Relaxed structures: I4/mcm V5Si3(101) on 4H SiC(10-10)

2 cells of V5Si3(101) on 3 of SiC(10-10), with [010] along [1-210]; the film is strained by −1.3% and −3.7% in the plane and +2.2% along its normal. The learned potential PET-MAD placed the film on the substrate, for up to three pairs of terminations. DFT then relaxed up to 6 Å on each side of the interface, with the rest of the substrate held and the rest of the film rigid, and the same atoms of each slab alone.

The interface (84 C, 120 Si and 60 V atoms), relaxed in r2SCAN+rVV10:
264
Lattice="9.2219 0 0 0 10.0628 0 0 0 44.8" pbc="T T F"
C 1.535 0.694 7.159
C 4.609 0.694 7.159
C 7.683 0.694 7.159
Si 1.536 2.399 7.221
Si 4.61 2.399 7.221
Si 7.684 2.399 7.221
C 3.072 3.258 7.778
C 6.146 3.258 7.778
C 9.22 3.258 7.778
Si 3.072 9.985 7.768
Si 6.146 9.985 7.768
Si 9.22 9.985 7.768
C 3.071 8.194 8.005
C 6.146 8.194 8.005
C 9.22 8.194 8.005
Si 3.072 5.066 8.074
Si 6.146 5.066 8.074
Si 9.22 5.066 8.074
Si 1.535 7.62 8.74
Si 4.609 7.62 8.74
Si 7.683 7.62 8.74
C 1.536 5.689 8.812
C 4.61 5.689 8.812
C 7.684 5.689 8.812
C 3.073 0.627 9.686
C 6.147 0.627 9.686
C 9.221 0.627 9.686
Si 0 2.467 9.721
Si 3.074 2.467 9.721
Si 6.148 2.467 9.721
C 1.536 3.169 10.544
C 4.61 3.169 10.544
C 7.684 3.169 10.544
Si 1.536 0.002 10.556
Si 4.61 0.002 10.556
Si 7.684 0.002 10.556
Si 1.537 5.047 10.617
Si 4.611 5.047 10.617
Si 7.685 5.047 10.617
C 1.536 8.179 10.593
C 4.61 8.179 10.593
C 7.684 8.179 10.593
C -0.001 5.664 11.461
C 3.073 5.664 11.461
C 6.147 5.664 11.461
Si 0 7.579 11.455
Si 3.074 7.579 11.455
Si 6.148 7.579 11.455
C 1.537 0.625 12.35
C 4.611 0.625 12.35
C 7.685 0.625 12.35
Si 1.537 2.516 12.35
Si 4.611 2.516 12.35
Si 7.685 2.516 12.35
Si 0 0.001 13.238
Si 3.074 0.001 13.238
Si 6.148 0.001 13.238
C 0 3.147 13.238
C 3.074 3.147 13.238
C 6.148 3.147 13.238
Si 0 5.033 13.238
Si 3.074 5.033 13.238
Si 6.148 5.033 13.238
C 0 8.178 13.238
C 3.074 8.178 13.238
C 6.148 8.178 13.238
C 1.537 5.656 14.125
C 4.611 5.656 14.125
C 7.685 5.656 14.125
Si 1.537 7.548 14.125
Si 4.611 7.548 14.125
Si 7.685 7.548 14.125
C 0 0.625 15.013
C 3.074 0.625 15.013
C 6.148 0.625 15.013
Si 0 2.516 15.013
Si 3.074 2.516 15.013
Si 6.148 2.516 15.013
Si 1.537 0.001 15.9
Si 4.611 0.001 15.9
Si 7.685 0.001 15.9
C 1.537 3.147 15.9
C 4.611 3.147 15.9
C 7.685 3.147 15.9
Si 1.537 5.033 15.9
Si 4.611 5.033 15.9
Si 7.685 5.033 15.9
C 1.537 8.178 15.9
C 4.611 8.178 15.9
C 7.685 8.178 15.9
C 0 5.656 16.787
C 3.074 5.656 16.787
C 6.148 5.656 16.787
Si 0 7.548 16.787
Si 3.074 7.548 16.787
Si 6.148 7.548 16.787
C 1.537 0.625 17.675
C 4.611 0.625 17.675
C 7.685 0.625 17.675
Si 1.537 2.516 17.675
Si 4.611 2.516 17.675
Si 7.685 2.516 17.675
Si 0 0.001 18.562
Si 3.074 0.001 18.562
Si 6.148 0.001 18.562
C 0 3.147 18.562
C 3.074 3.147 18.562
C 6.148 3.147 18.562
Si 0 5.033 18.562
Si 3.074 5.033 18.562
Si 6.148 5.033 18.562
C 0 8.178 18.562
C 3.074 8.178 18.562
C 6.148 8.178 18.562
C 1.537 5.656 19.45
C 4.611 5.656 19.45
C 7.685 5.656 19.45
Si 1.537 7.548 19.45
Si 4.611 7.548 19.45
Si 7.685 7.548 19.45
C 0.005 0.625 20.342
C 6.141 0.625 20.338
Si 6.132 2.511 20.346
C 3.073 0.625 20.37
Si 0.002 2.514 20.358
Si 3.074 2.517 20.377
Si 7.683 0.004 21.214
C 7.662 3.135 21.222
Si 1.526 5.013 21.201
Si 4.619 5.009 21.209
Si 7.671 5.011 21.203
C 1.54 8.195 21.221
C 4.624 8.193 21.223
C 7.684 8.184 21.187
Si 1.525 0.02 21.27
Si 4.622 0.019 21.262
C 1.535 3.133 21.278
C 4.617 3.13 21.286
C 3.077 5.687 22.037
C 9.202 5.664 22.044
Si 9.208 7.546 22.049
C 6.146 5.645 22.099
Si 6.174 7.529 22.066
Si 3.084 7.556 22.063
C 7.671 0.611 22.969
Si 7.66 2.477 23.003
C 1.511 0.626 23.101
C 4.636 0.629 23.084
Si 1.532 2.524 23.139
Si 4.624 2.535 23.154
Si 3.046 5.012 23.743
Si 0.012 4.979 23.774
C 6.211 8.095 23.825
C 9.188 8.179 23.787
Si 3.082 0.02 23.914
C 9.156 3.148 23.85
C 3.08 3.213 23.948
Si 6.144 4.999 23.871
C 3.119 8.124 23.868
C 6.186 3.169 24.012
Si 6.201 10.014 23.98
Si 9.14 10.059 24.001
C 1.492 5.641 24.63
Si 4.72 7.392 24.604
Si 1.445 7.461 24.613
C 7.73 5.614 24.747
C 4.578 5.538 24.834
Si 7.743 7.564 24.851
V 7.861 3.449 25.518
V 3.12 8.634 25.877
V 2.823 4.75 26.117
V 7.397 9.946 26.24
V 5.158 3.764 26.286
Si 2.165 0.577 26.489
V 0.159 5.897 26.452
Si 6.921 5.479 26.629
V 0.582 8.767 26.596
Si 0.74 3.623 26.68
Si 5.355 8.77 26.685
V 4.591 0.947 26.77
V 4.621 6.425 26.914
V 9.164 1.404 26.98
Si 6.755 1.941 27.223
Si 2.252 6.847 27.36
V 7.345 7.661 27.516
V 2.747 2.596 27.586
V 7.858 3.847 28.195
V 3.259 8.897 28.253
Si 3.738 4.602 28.464
Si 8.348 9.596 28.541
V 5.933 0.055 28.799
V 1.318 5.04 28.809
Si 0.665 2.748 28.916
V 5.266 2.794 28.869
V 0.668 7.79 28.873
Si 5.294 7.787 28.903
V 1.321 0.418 29.1
V 5.947 5.444 29.07
Si 3.723 0.938 29.32
Si 8.333 5.934 29.305
V 7.824 1.627 29.675
V 3.227 6.642 29.717
V 2.73 2.902 30.286
V 7.343 7.913 30.28
Si 6.807 3.594 30.644
Si 2.187 8.608 30.671
V 9.194 4.087 30.949
V 4.579 9.117 30.946
V 5.246 1.77 31.034
V 0.624 6.782 31.04
Si 0.671 1.776 31.063
Si 5.292 6.805 31.056
V 4.596 4.476 31.157
V 9.2 9.509 31.16
Si 2.193 4.951 31.445
Si 6.804 9.983 31.445
V 2.724 0.631 31.829
V 7.335 5.663 31.829
V 7.815 1.884 32.423
V 3.204 6.915 32.423
Si 3.73 2.608 32.789
Si 8.341 7.639 32.789
V 1.346 3.097 33.068
V 5.957 8.128 33.068
Si 0.655 0.77 33.181
V 5.279 0.76 33.181
V 0.668 5.791 33.181
Si 5.266 5.802 33.181
V 5.957 3.484 33.279
V 1.346 8.515 33.279
Si 8.337 3.947 33.607
Si 3.726 8.978 33.607
V 3.199 4.693 33.908
V 7.81 9.724 33.908
V 2.714 0.9 34.574
V 7.325 5.932 34.574
Si 6.812 1.659 34.873
Si 2.201 6.691 34.873
V 9.214 2.083 35.185
V 4.603 7.115 35.185
Si 5.273 4.767 35.308
Si 0.662 9.798 35.308
V 4.581 2.475 35.368
V 0.627 4.811 35.355
V 9.192 7.507 35.368
V 5.238 9.842 35.355
Si 2.205 3.017 35.644
Si 6.816 8.048 35.644
V 7.332 3.707 36.166
V 2.721 8.738 36.166
V 7.784 0.004 36.629
V 3.173 5.036 36.629
Si 3.743 0.722 37.078
V 1.346 1.146 37.132
Si 8.354 5.754 37.078
V 5.957 6.178 37.132
V 6.074 1.522 37.367
V 1.463 6.553 37.367
Si 5.178 3.811 37.508
V 0.773 3.895 37.458
Si 0.567 8.843 37.508
V 5.384 8.927 37.458
Si 8.44 2.093 37.733
Si 3.829 7.125 37.733

The strained slab of I4/mcm V5Si3(101) alone (36 Si and 60 V atoms), relaxed in r2SCAN+rVV10:
96
Lattice="9.2219 0 0 0 10.0628 0 0 0 25.6" pbc="T T F"
V 7.704 3.442 6.803
V 3.093 8.473 6.803
V 2.938 4.673 7.207
V 7.549 9.704 7.206
Si 2.126 0.533 7.402
Si 6.737 5.565 7.402
Si 0.707 3.711 7.574
Si 5.317 8.742 7.574
V 4.484 0.983 7.846
V 5.187 3.732 7.807
V 9.095 6.015 7.846
V 0.576 8.763 7.807
V 9.157 1.388 8.084
V 4.546 6.42 8.084
Si 6.761 1.752 8.258
Si 2.15 6.783 8.258
V 2.703 2.621 8.59
V 7.314 7.652 8.59
V 7.82 3.807 9.147
V 3.209 8.838 9.147
Si 3.719 4.548 9.629
Si 8.329 9.579 9.629
V 1.309 5.023 9.831
V 5.92 10.054 9.831
Si 0.641 2.747 9.946
Si 5.252 7.778 9.946
V 5.273 2.722 9.951
V 0.662 7.754 9.951
V 1.32 0.41 10.095
V 5.931 5.441 10.095
Si 3.708 0.865 10.371
Si 8.319 5.896 10.371
V 7.803 1.593 10.748
V 3.192 6.624 10.748
V 2.718 2.857 11.347
V 7.329 7.889 11.347
Si 6.798 3.574 11.693
Si 2.187 8.605 11.693
V 9.183 4.051 12.005
V 4.572 9.083 12.005
Si 0.659 1.738 12.099
V 5.228 1.733 12.097
V 0.617 6.764 12.097
Si 5.27 6.769 12.099
V 4.58 4.439 12.224
V 9.191 9.47 12.224
Si 2.179 4.924 12.496
Si 6.79 9.955 12.496
V 2.709 0.604 12.879
V 7.32 5.635 12.879
V 7.8 1.856 13.473
V 3.189 6.888 13.473
Si 3.716 2.58 13.839
Si 8.326 7.612 13.839
V 1.331 3.069 14.118
V 5.942 8.101 14.118
Si 0.64 0.743 14.231
V 5.264 0.732 14.231
V 0.653 5.764 14.231
Si 5.251 5.774 14.231
V 5.942 3.456 14.329
V 1.331 8.488 14.329
Si 8.322 3.919 14.657
Si 3.711 8.951 14.657
V 3.184 4.665 14.959
V 7.795 9.697 14.959
V 2.699 0.873 15.624
V 7.31 5.904 15.624
Si 6.797 1.632 15.923
Si 2.186 6.663 15.923
V 9.199 2.056 16.235
V 4.588 7.087 16.235
V 4.566 2.448 16.418
Si 5.258 4.739 16.358
V 0.612 4.783 16.406
V 9.177 7.479 16.418
Si 0.647 9.771 16.358
V 5.223 9.814 16.406
Si 2.191 2.989 16.694
Si 6.801 8.021 16.694
V 7.317 3.679 17.216
V 2.707 8.71 17.216
V 3.158 5.008 17.68
V 7.769 10.04 17.68
Si 3.728 0.695 18.128
Si 8.339 5.726 18.128
V 1.331 1.119 18.183
V 5.942 6.15 18.183
V 6.059 1.494 18.417
V 1.448 6.526 18.417
V 0.758 3.868 18.508
V 5.369 8.899 18.508
Si 5.163 3.784 18.558
Si 0.552 8.815 18.558
Si 8.425 2.066 18.783
Si 3.814 7.097 18.783

The interface (84 C, 120 Si and 60 V atoms), relaxed in r2SCAN+rVV10:
264
Lattice="9.2219 0 0 0 10.0628 0 0 0 44.8" pbc="T T F"
C 1.535 0.694 7.172
C 4.609 0.694 7.172
C 7.683 0.694 7.172
Si 1.536 2.399 7.234
Si 4.61 2.399 7.234
Si 7.684 2.399 7.234
C 3.072 3.258 7.791
C 6.146 3.258 7.791
C 9.22 3.258 7.791
Si 3.072 9.985 7.782
Si 6.146 9.985 7.782
Si 9.22 9.985 7.782
C 3.071 8.194 8.018
C 6.146 8.194 8.018
C 9.22 8.194 8.018
Si 3.072 5.066 8.087
Si 6.146 5.066 8.087
Si 9.22 5.066 8.087
C 1.536 5.689 8.825
C 4.61 5.689 8.825
C 7.684 5.689 8.825
Si 1.535 7.62 8.753
Si 4.609 7.62 8.753
Si 7.683 7.62 8.753
C 3.073 0.627 9.699
C 6.147 0.627 9.699
C 9.221 0.627 9.699
Si 0 2.467 9.734
Si 3.074 2.467 9.734
Si 6.148 2.467 9.734
Si 1.536 0.002 10.57
Si 4.61 0.002 10.57
Si 7.684 0.002 10.57
C 1.536 3.169 10.557
C 4.61 3.169 10.557
C 7.684 3.169 10.557
Si 1.537 5.047 10.63
Si 4.611 5.047 10.63
Si 7.685 5.047 10.63
C 1.536 8.179 10.606
C 4.61 8.179 10.606
C 7.684 8.179 10.606
C -0.001 5.664 11.474
C 3.073 5.664 11.474
C 6.147 5.664 11.474
Si 0 7.579 11.468
Si 3.074 7.579 11.468
Si 6.148 7.579 11.468
C 1.537 0.625 12.364
C 4.611 0.625 12.364
C 7.685 0.625 12.364
Si 1.537 2.516 12.364
Si 4.611 2.516 12.364
Si 7.685 2.516 12.364
Si 0 0.001 13.251
Si 3.074 0.001 13.251
Si 6.148 0.001 13.251
C 0 3.147 13.251
C 3.074 3.147 13.251
C 6.148 3.147 13.251
Si 0 5.033 13.251
Si 3.074 5.033 13.251
Si 6.148 5.033 13.251
C 0 8.178 13.251
C 3.074 8.178 13.251
C 6.148 8.178 13.251
C 1.537 5.656 14.138
C 4.611 5.656 14.138
C 7.685 5.656 14.138
Si 1.537 7.548 14.138
Si 4.611 7.548 14.138
Si 7.685 7.548 14.138
C 0 0.625 15.026
C 3.074 0.625 15.026
C 6.148 0.625 15.026
Si 0 2.516 15.026
Si 3.074 2.516 15.026
Si 6.148 2.516 15.026
Si 1.537 0.001 15.913
Si 4.611 0.001 15.913
Si 7.685 0.001 15.913
C 1.537 3.147 15.913
C 4.611 3.147 15.913
C 7.685 3.147 15.913
Si 1.537 5.033 15.913
Si 4.611 5.033 15.913
Si 7.685 5.033 15.913
C 1.537 8.178 15.913
C 4.611 8.178 15.913
C 7.685 8.178 15.913
C 0 5.656 16.8
C 3.074 5.656 16.8
C 6.148 5.656 16.8
Si 0 7.548 16.8
Si 3.074 7.548 16.8
Si 6.148 7.548 16.8
C 1.537 0.625 17.688
C 4.611 0.625 17.688
C 7.685 0.625 17.688
Si 1.537 2.516 17.688
Si 4.611 2.516 17.688
Si 7.685 2.516 17.688
Si 0 0.001 18.575
Si 3.074 0.001 18.575
Si 6.148 0.001 18.575
C 0 3.147 18.575
C 3.074 3.147 18.575
C 6.148 3.147 18.575
Si 0 5.033 18.575
Si 3.074 5.033 18.575
Si 6.148 5.033 18.575
C 0 8.178 18.575
C 3.074 8.178 18.575
C 6.148 8.178 18.575
C 1.537 5.656 19.463
C 4.611 5.656 19.463
C 7.685 5.656 19.463
Si 1.537 7.548 19.463
Si 4.611 7.548 19.463
Si 7.685 7.548 19.463
C 9.213 0.631 20.348
C 3.079 0.629 20.36
C 6.148 0.631 20.371
Si 3.074 2.518 20.371
Si 6.15 2.521 20.382
Si 9.213 2.521 20.377
Si 1.53 0.02 21.23
Si 1.531 5.03 21.223
Si 4.609 5.014 21.217
Si 7.693 5.029 21.241
C 1.525 8.196 21.214
C 4.621 8.197 21.208
C 7.676 8.192 21.239
Si 4.613 0.02 21.276
Si 7.689 0.023 21.264
C 4.609 3.135 21.283
C 7.681 3.148 21.305
C 1.533 3.151 21.262
Si 3.08 7.556 22.033
C 0.014 5.671 22.116
C 3.077 5.667 22.065
C 6.136 5.653 22.078
Si 6.131 7.534 22.084
Si 9.218 7.556 22.087
C 1.536 0.652 22.984
C 4.615 0.637 23.097
C 7.698 0.654 23.06
Si 1.543 2.535 23.061
Si 4.606 2.508 23.111
Si 7.659 2.541 23.149
Si 6.142 5.004 23.841
Si 3.038 5.06 23.828
C 3.11 8.203 23.754
C 9.203 8.22 23.847
Si 0.036 0.062 23.943
Si 0.019 5.058 23.916
C 6.112 8.167 23.886
Si 3.037 0.05 23.983
Si 6.174 0.021 23.958
C 0.036 3.182 23.995
C 3.051 3.17 23.97
C 6.107 3.15 24.062
Si 4.564 7.428 24.642
Si 7.679 7.441 24.599
Si 1.594 7.639 24.608
C 4.601 5.607 24.724
C 7.66 5.628 24.66
C 1.57 5.767 24.751
V 4.348 3.726 25.724
V 2.034 2.425 25.902
Si 8.818 3.058 25.94
V 9.079 8.809 26.046
Si 6.974 10.047 26.283
V 6.418 2.327 26.432
V 7.09 4.702 26.442
Si 2.162 4.811 26.366
V 2.162 9.949 26.397
V 6.36 7.764 26.679
Si 3.867 8.289 26.69
Si 4.042 1.685 26.95
V 1.649 7.154 26.912
V 4.363 5.935 27.024
Si 8.548 6.713 27.113
V 9.078 1.018 27.219
V 0.265 4.646 27.9
V 5.006 9.856 28.016
Si 5.389 4.019 28.14
Si 0.824 9.112 28.378
V 3.025 3.43 28.532
V 7.621 8.629 28.538
V 2.431 0.853 28.583
Si 7.026 0.908 28.565
V 6.935 5.852 28.608
Si 2.397 5.741 28.662
V 7.625 3.2 28.79
V 3.016 8.158 28.914
Si 0.789 2.649 29.136
Si 5.411 7.716 29.099
V 4.939 1.994 29.421
V 0.348 6.962 29.47
V 4.456 5.684 30.01
V 9.029 0.683 30.072
Si 8.501 5.013 30.387
Si 3.914 10.058 30.405
V 1.668 4.498 30.712
V 6.294 9.577 30.691
V 2.331 1.8 30.805
Si 6.988 1.822 30.786
Si 2.392 6.791 30.822
V 6.936 6.834 30.803
V 6.293 4.151 30.919
V 1.68 9.155 30.926
Si 3.894 3.637 31.183
Si 8.499 8.671 31.191
V 9.041 2.935 31.585
V 4.43 7.967 31.585
V 4.91 1.683 32.179
V 0.299 6.714 32.179
Si 0.833 0.971 32.561
Si 5.444 6.002 32.561
V 7.666 0.471 32.815
V 3.055 5.502 32.815
V 2.385 2.811 32.948
Si 6.974 2.804 32.932
Si 2.363 7.836 32.932
V 6.995 7.842 32.948
V 3.056 0.091 33.038
V 7.667 5.123 33.038
Si 0.825 4.648 33.352
Si 5.436 9.68 33.352
V 4.904 3.906 33.664
V 0.293 8.938 33.664
V 9.034 2.68 34.324
V 4.423 7.711 34.324
Si 3.901 1.919 34.656
Si 8.512 6.951 34.656
V 6.3 1.477 34.907
V 1.689 6.508 34.907
V 2.322 3.779 35.125
Si 6.981 3.832 35.059
V 6.934 8.81 35.125
Si 2.37 8.863 35.059
V 1.666 1.078 35.197
V 6.277 6.11 35.197
Si 8.512 0.542 35.347
Si 3.901 5.574 35.347
V 9.013 4.893 35.914
V 4.402 9.925 35.914
V 4.939 3.642 36.414
V 0.328 8.674 36.414
V 7.685 2.373 36.856
Si 0.835 2.914 36.905
V 3.074 7.404 36.856
Si 5.446 7.945 36.905
V 3.083 2.026 37.141
V 7.694 7.057 37.141
V 2.528 4.79 37.231
V 7.139 9.822 37.231
Si 6.998 4.732 37.373
Si 2.387 9.764 37.373
Si 5.492 1.499 37.464
Si 0.88 6.531 37.464
V 0.204 0.7 37.718
V 4.815 5.731 37.718

The strained slab of I4/mcm V5Si3(101) alone (36 Si and 60 V atoms), relaxed in r2SCAN+rVV10:
96
Lattice="9.2219 0 0 0 10.0628 0 0 0 25.6" pbc="T T F"
V 4.469 3.949 6.942
V 9.08 8.98 6.942
Si 8.489 3.201 7.218
Si 3.878 8.232 7.218
Si 2.284 4.976 7.267
Si 6.895 10.007 7.267
V 6.768 4.889 7.44
V 2.158 9.921 7.44
V 1.68 2.632 7.521
V 6.291 7.663 7.521
Si 3.899 1.741 7.758
V 6.291 2.328 7.766
Si 8.51 6.773 7.758
V 1.68 7.359 7.766
V 8.968 1.029 8.23
V 4.357 6.06 8.23
V 0.296 4.837 8.78
V 4.907 9.868 8.78
Si 5.387 4.151 9.321
Si 0.777 9.182 9.321
V 2.998 3.606 9.434
V 7.609 8.637 9.434
V 2.371 0.914 9.54
V 6.982 5.945 9.54
Si 6.944 0.854 9.585
Si 2.333 5.885 9.585
V 7.597 3.211 9.737
V 2.986 8.243 9.737
Si 0.783 2.758 10.007
Si 5.394 7.789 10.007
V 4.895 2.001 10.34
V 0.284 7.032 10.34
V 9.006 0.785 11.001
V 4.395 5.817 11.001
Si 3.862 0.046 11.315
Si 8.473 5.077 11.315
V 1.631 4.599 11.637
V 6.242 9.631 11.637
V 2.296 1.877 11.733
Si 6.938 1.881 11.728
Si 2.327 6.913 11.728
V 6.907 6.908 11.733
V 6.253 4.219 11.857
V 1.642 9.25 11.857
Si 3.854 3.716 12.099
Si 8.465 8.748 12.099
V 9 3.014 12.51
V 4.389 8.046 12.51
V 4.869 1.762 13.104
V 0.258 6.793 13.104
Si 0.793 1.05 13.486
Si 5.404 6.081 13.486
V 7.625 0.549 13.74
V 3.014 5.581 13.74
V 2.344 2.89 13.873
Si 6.933 2.883 13.857
Si 2.322 7.915 13.857
V 6.955 7.921 13.873
V 3.015 0.17 13.963
V 7.626 5.202 13.963
Si 0.784 4.727 14.277
Si 5.395 9.758 14.277
V 4.863 3.985 14.589
V 0.252 9.017 14.589
V 8.993 2.759 15.249
V 4.382 7.79 15.249
Si 3.86 1.998 15.581
Si 8.471 7.03 15.581
V 6.259 1.556 15.832
V 1.648 6.587 15.832
Si 6.94 3.91 15.984
Si 2.329 8.942 15.984
V 1.625 1.157 16.122
V 2.282 3.858 16.05
V 6.236 6.189 16.122
V 6.893 8.889 16.05
Si 8.472 0.621 16.272
Si 3.861 5.653 16.272
V 8.973 4.972 16.839
V 4.362 10.003 16.839
V 4.898 3.721 17.339
V 0.287 8.752 17.339
V 7.644 2.452 17.781
Si 0.794 2.993 17.83
V 3.033 7.483 17.781
Si 5.405 8.024 17.83
V 3.042 2.105 18.066
V 7.653 7.136 18.066
V 2.487 4.869 18.156
V 7.098 9.9 18.156
Si 6.957 4.811 18.298
Si 2.346 9.842 18.298
Si 5.451 1.578 18.389
Si 0.84 6.609 18.389
V 0.163 0.779 18.643
V 4.774 5.81 18.643

The interface (84 C, 120 Si and 60 V atoms), relaxed in r2SCAN+rVV10:
264
Lattice="9.2219 0 0 0 10.0628 0 0 0 44.8" pbc="T T F"
C 1.535 0.694 7.02
C 4.609 0.694 7.02
C 7.683 0.694 7.02
Si 1.536 2.399 7.082
Si 4.61 2.399 7.082
Si 7.684 2.399 7.082
C 3.072 3.258 7.639
C 6.146 3.258 7.639
C 9.22 3.258 7.639
Si 3.072 9.985 7.63
Si 6.146 9.985 7.63
Si 9.22 9.985 7.63
Si 3.072 5.066 7.936
Si 6.146 5.066 7.936
Si 9.22 5.066 7.936
C 3.071 8.194 7.867
C 6.146 8.194 7.867
C 9.22 8.194 7.867
Si 1.535 7.62 8.601
Si 4.609 7.62 8.601
Si 7.683 7.62 8.601
C 1.536 5.689 8.673
C 4.61 5.689 8.673
C 7.684 5.689 8.673
C 3.073 0.627 9.547
C 6.147 0.627 9.547
C 9.221 0.627 9.547
Si 0 2.467 9.582
Si 3.074 2.467 9.582
Si 6.148 2.467 9.582
Si 1.536 0.002 10.418
Si 4.61 0.002 10.418
Si 7.684 0.002 10.418
C 1.536 3.169 10.406
C 4.61 3.169 10.406
C 7.684 3.169 10.406
Si 1.537 5.047 10.478
Si 4.611 5.047 10.478
Si 7.685 5.047 10.478
C 1.536 8.179 10.455
C 4.61 8.179 10.455
C 7.684 8.179 10.455
C -0.001 5.664 11.323
C 3.073 5.664 11.323
C 6.147 5.664 11.323
Si 0 7.579 11.316
Si 3.074 7.579 11.316
Si 6.148 7.579 11.316
C 1.537 0.625 12.212
C 4.611 0.625 12.212
C 7.685 0.625 12.212
Si 1.537 2.516 12.212
Si 4.611 2.516 12.212
Si 7.685 2.516 12.212
Si 0 0.001 13.099
Si 3.074 0.001 13.099
Si 6.148 0.001 13.099
C 0 3.147 13.099
C 3.074 3.147 13.099
C 6.148 3.147 13.099
Si 0 5.033 13.099
Si 3.074 5.033 13.099
Si 6.148 5.033 13.099
C 0 8.178 13.099
C 3.074 8.178 13.099
C 6.148 8.178 13.099
C 1.537 5.656 13.986
C 4.611 5.656 13.986
C 7.685 5.656 13.986
Si 1.537 7.548 13.986
Si 4.611 7.548 13.986
Si 7.685 7.548 13.986
C 0 0.625 14.874
C 3.074 0.625 14.874
C 6.148 0.625 14.874
Si 0 2.516 14.874
Si 3.074 2.516 14.874
Si 6.148 2.516 14.874
Si 1.537 0.001 15.761
Si 4.611 0.001 15.761
Si 7.685 0.001 15.761
C 1.537 3.147 15.761
C 4.611 3.147 15.761
C 7.685 3.147 15.761
Si 1.537 5.033 15.761
Si 4.611 5.033 15.761
Si 7.685 5.033 15.761
C 1.537 8.178 15.761
C 4.611 8.178 15.761
C 7.685 8.178 15.761
C 0 5.656 16.649
C 3.074 5.656 16.649
C 6.148 5.656 16.649
Si 0 7.548 16.649
Si 3.074 7.548 16.649
Si 6.148 7.548 16.649
C 1.537 0.625 17.536
C 4.611 0.625 17.536
C 7.685 0.625 17.536
Si 1.537 2.516 17.536
Si 4.611 2.516 17.536
Si 7.685 2.516 17.536
Si 0 0.001 18.423
Si 3.074 0.001 18.423
Si 6.148 0.001 18.423
C 0 3.147 18.423
C 3.074 3.147 18.423
C 6.148 3.147 18.423
Si 0 5.033 18.423
Si 3.074 5.033 18.423
Si 6.148 5.033 18.423
C 0 8.178 18.423
C 3.074 8.178 18.423
C 6.148 8.178 18.423
C 1.537 5.656 19.311
C 4.611 5.656 19.311
C 7.685 5.656 19.311
Si 1.537 7.548 19.311
Si 4.611 7.548 19.311
Si 7.685 7.548 19.311
C 3.073 0.628 20.215
C 6.139 0.628 20.222
C 9.214 0.624 20.213
Si 3.072 2.522 20.225
Si 6.149 2.518 20.236
Si 9.219 2.517 20.217
Si 1.533 0.01 21.092
Si 4.602 0.023 21.133
Si 7.674 0.013 21.113
C 1.524 3.136 21.118
C 4.608 3.14 21.134
C 7.696 3.135 21.143
Si 1.526 5.013 21.073
Si 4.62 5.023 21.067
Si 7.692 5.019 21.079
C 1.542 8.186 21.053
C 4.636 8.2 21.075
C 7.682 8.188 21.078
C 3.08 5.671 21.892
C 6.157 5.686 21.938
Si 0.005 7.509 21.886
Si 3.096 7.55 21.887
C 9.213 5.625 21.973
Si 6.155 7.564 21.975
C 1.525 0.647 22.893
C 7.667 0.62 22.919
Si 1.526 2.534 22.948
C 4.575 0.642 22.952
Si 4.578 2.535 22.972
Si 7.725 2.51 22.98
Si 3.093 5.001 23.62
C 0.047 8.156 23.61
C 3.096 8.171 23.627
Si 6.174 5.027 23.675
Si 0.006 10.014 23.733
C 3.037 3.185 23.783
C 6.164 3.181 23.756
Si 9.196 4.969 23.789
C 6.148 8.211 23.788
Si 3.015 10.054 23.844
Si 6.114 0.054 23.873
C 0.022 3.117 23.937
Si 1.556 7.445 24.381
C 1.563 5.597 24.522
C 4.625 5.657 24.493
Si 7.783 7.546 24.469
C 7.686 5.723 24.621
Si 4.553 7.521 24.611
Si 6.382 3.166 25.671
V 1.928 3.638 25.767
Si 8.279 0.093 26.026
V 1.362 0.744 25.978
V 6.356 8.636 26.01
Si 3.833 5.127 26.168
Si 3.61 1.513 26.315
V 6.161 5.568 26.269
Si 2.242 8.627 26.252
V 5.979 0.928 26.487
V 8.74 2.465 26.547
V 1.594 6.223 26.527
Si 8.386 6.279 26.656
V 4.175 7.354 27.133
V 4.686 3.388 27.585
V 9.22 8.449 27.554
Si 0.548 4.286 27.794
V 2.167 2.494 28.1
Si 6.79 2.41 28.202
V 6.762 7.391 28.225
Si 5.213 9.236 28.163
V 2.827 9.878 28.227
V 7.355 4.71 28.287
Si 2.113 7.559 28.401
V 7.43 0.09 28.451
Si 0.564 0.628 28.513
V 2.747 5.157 28.497
Si 5.149 5.563 28.697
V 4.67 1.324 29.066
V 0.078 6.301 29.127
V 8.822 2.567 29.608
V 4.194 7.548 29.744
Si 3.609 3.261 30.017
Si 8.237 8.281 30.04
V 6.007 3.73 30.298
V 2.037 1.439 30.364
Si 6.75 1.449 30.418
V 6.683 6.449 30.43
V 1.399 8.825 30.354
V 1.403 4.149 30.515
Si 2.109 6.486 30.477
V 6.038 9.178 30.581
Si 3.634 9.675 30.814
Si 8.23 4.597 30.855
V 8.775 0.309 31.21
V 4.164 5.34 31.21
V 4.644 1.562 31.804
V 0.033 6.593 31.804
Si 0.568 2.273 32.185
Si 5.179 7.305 32.185
V 7.4 2.759 32.457
V 2.789 7.79 32.457
V 2.123 0.428 32.576
Si 6.695 0.431 32.578
Si 2.084 5.463 32.578
V 6.734 5.46 32.576
V 2.786 3.152 32.676
V 7.397 8.184 32.676
Si 5.171 3.623 32.977
Si 0.56 8.654 32.977
V 0.029 4.342 33.319
V 4.64 9.374 33.319
V 8.777 0.579 33.922
V 4.166 5.611 33.922
Si 3.648 1.314 34.276
Si 8.259 6.345 34.276
V 6.034 1.76 34.569
V 1.423 6.792 34.569
Si 2.114 4.456 34.713
V 6.706 4.473 34.712
V 2.095 9.505 34.712
Si 6.725 9.487 34.713
V 1.421 2.18 34.792
V 6.032 7.212 34.792
Si 8.25 2.656 35.058
Si 3.639 7.687 35.058
V 4.141 3.368 35.551
V 8.752 8.4 35.551
V 0.039 4.64 36.04
V 4.65 9.671 36.04
Si 0.616 0.396 36.366
Si 5.227 5.428 36.366
V 7.443 0.788 36.566
V 2.832 5.819 36.566
V 2.871 1.224 36.795
V 7.482 6.256 36.795
V 6.778 3.497 36.865
V 2.167 8.528 36.865
Si 2.002 3.52 37.073
Si 6.612 8.552 37.073
Si 5.251 1.663 37.3
Si 0.64 6.694 37.3
V 9.057 2.458 37.442
V 4.446 7.489 37.442
V 4.241 3.804 37.864
V 8.852 8.835 37.864
